Relaxed structures: In0.1875Al0.125Ga0.6875As/In0.0625Al0.1875Ga0.75As0.8125P0.1875 on GaAs(001)

Each layer is strained to the substrate's lattice, and an alloy is one quasirandom cell.

Bulk In0.0625Al0.1875Ga0.75As0.8125P0.1875, strained in its (001) plane (3 Al, 13 As, 12 Ga, 1 In and 3 P atoms), relaxed in r2SCAN+rVV10:
32
Lattice="7.9917 0 0 0 7.9917 0 0 0 11.2582" pbc="T T T"
Ga 4.029 4.004 0.683
Al 7.969 4.011 0.666
Ga 4.059 7.986 0.728
Al 7.931 7.979 0.716
As 1.995 4.079 2.036
As 1.994 7.911 2.032
P 6.001 0.009 2.123
As 6.007 3.986 2.128
Ga 6.029 1.95 3.528
Ga 2 6.006 3.525
Ga 5.994 6.04 3.484
In 1.955 1.989 3.567
As 4.011 6.011 4.928
As 7.978 6.004 4.927
As 4.097 1.984 5.007
P 7.878 1.977 5.009
Ga 4.02 4.012 6.349
Al 7.963 3.961 6.307
Ga 7.93 0.021 6.355
Ga 4.053 7.979 6.392
As 1.99 0.006 7.727
As 1.988 3.989 7.726
P 5.999 7.986 7.749
As 6.003 4.004 7.754
Ga 5.992 1.953 9.11
Ga 1.994 6.002 9.147
Ga 5.999 6.042 9.099
Ga 2 1.989 9.155
As 4.026 6.011 10.534
As 7.962 6.011 10.533
As 4.012 1.983 10.555
As 7.976 1.983 10.555

A superlattice of the two layers (7 Al, 43 As, 34 Ga, 7 In and 5 P atoms), relaxed in r2SCAN:
96
Lattice="7.9917 0 0 0 7.9917 0 0 0 34.3256" pbc="T T T"
Ga 7.952 3.976 0.709
In 7.969 0.019 0.763
Ga 4.025 4.014 0.795
In 4.008 7.964 0.818
As 1.96 3.989 2.155
As 6.023 4.015 2.22
As 1.976 0.004 2.392
As 6.007 7.981 2.431
Ga 1.971 2.059 3.689
Ga 6.013 2.055 3.707
Ga 1.956 5.932 3.678
Ga 6.023 5.941 3.73
As 3.988 2.105 5.061
As 3.978 5.888 5.053
As 0.001 2.011 5.158
As 0.006 5.981 5.17
Al 0.002 0.001 6.592
Ga 0.002 3.994 6.576
Ga 3.99 4 6.563
In 3.987 7.989 6.571
As 1.999 3.986 7.976
As 5.99 3.996 7.97
As 6.081 -0.001 8.107
As 1.902 7.989 8.116
Al 1.983 2.042 9.448
Ga 1.983 5.935 9.446
Ga 6.007 5.94 9.449
Ga 6.007 2.051 9.45
As 3.99 2.095 10.83
As 3.993 5.902 10.837
As 0.005 2.114 10.866
As 0.002 5.884 10.872
In 0.004 0.005 12.366
In 3.994 0.007 12.355
Ga 0.006 3.996 12.4
Ga 3.991 3.995 12.358
As 2.01 3.998 13.832
As 5.982 3.991 13.797
As 2.005 0.004 13.988
As 5.99 0.011 13.972
Ga 2.003 2.031 15.32
Ga 5.992 2.043 15.297
Ga 2.008 5.967 15.318
Ga 5.987 5.953 15.261
As 4.009 2.019 16.73
As 7.983 2.019 16.724
As 4.03 5.977 16.712
As 7.962 5.978 16.686
Ga 4.023 4.005 18.143
Al 7.978 4.017 18.116
Ga 4.066 7.988 18.125
Al 7.927 7.976 18.1
As 1.991 7.909 19.424
P 6.007 0.009 19.525
As 1.993 4.082 19.486
As 6.011 3.988 19.561
Ga 6.035 1.947 20.942
Ga 2 6.02 20.943
Ga 5.997 6.047 20.899
In 1.954 1.975 20.98
As 4.013 6.016 22.339
As 7.979 6.007 22.341
As 4.098 1.981 22.415
P 7.88 1.974 22.422
Al 7.966 3.961 23.715
Ga 7.931 0.021 23.763
Ga 4.022 4.011 23.756
Ga 4.056 7.98 23.8
As 1.991 0.006 25.127
As 1.989 3.988 25.135
P 6.001 7.986 25.149
As 6.005 4.003 25.163
Ga 5.995 1.944 26.511
Ga 1.993 6.009 26.547
Ga 6 6.049 26.501
Ga 2 1.981 26.558
As 4.015 1.967 27.95
As 4.027 6.024 27.93
As 7.963 6.026 27.934
As 7.976 1.966 27.956
Ga 4.039 4.001 29.3
Al 7.968 4.009 29.289
Ga 4.058 7.985 29.409
Al 7.934 7.977 29.403
As 2.001 4.071 30.629
As 6.008 3.987 30.74
As 1.997 7.911 30.734
P 6 0.01 30.817
Ga 5.99 6.003 32.138
In 1.963 2.037 32.219
Ga 6.028 1.992 32.184
Ga 2.006 5.948 32.16
As 7.986 5.916 33.549
P 7.881 2.08 33.642
As 4.003 5.906 33.57
As 4.101 2.079 33.665
